Relaxed crystal structures

Mg2Ge2Sb3P (C2), relaxed in r2SCAN:
{"group": "C2", "cell": {"a": 13.159, "b": 6.306, "c": 6.192, "beta": 116.72}, "sites": [["Mg", "4c", 0.1126, 0, 0.8424], ["Ge", "4c", 0.12, 0.4583, 0.388], ["Sb", "2a", 0, 0.6947, 0], ["Sb", "4c", 0.2487, 0.7229, 0.7354], ["P", "2b", 0, 0.2566, 0.5]]}

Ca2Ge2As3P (C2), relaxed in r2SCAN:
{"group": "C2", "cell": {"a": 10.799, "b": 6.837, "c": 6.839, "beta": 127.6}, "sites": [["Ca", "4c", 0.1154, 0, 0.8599], ["Ge", "4c", 0.1218, 0.4877, 0.3765], ["As", "2a", 0, 0.6752, 0], ["As", "4c", 0.2518, 0.7367, 0.6907], ["P", "2b", 0, 0.3072, 0.5]]}

Mg2Si2Sb3P (C2), relaxed in r2SCAN:
{"group": "C2", "cell": {"a": 12.785, "b": 6.271, "c": 6.159, "beta": 117.14}, "sites": [["Mg", "4c", 0.1131, 0, 0.8433], ["Si", "4c", 0.1185, 0.4583, 0.3875], ["Sb", "2a", 0, 0.6856, 0], ["Sb", "4c", 0.2493, 0.7216, 0.725], ["P", "2b", 0, 0.2664, 0.5]]}
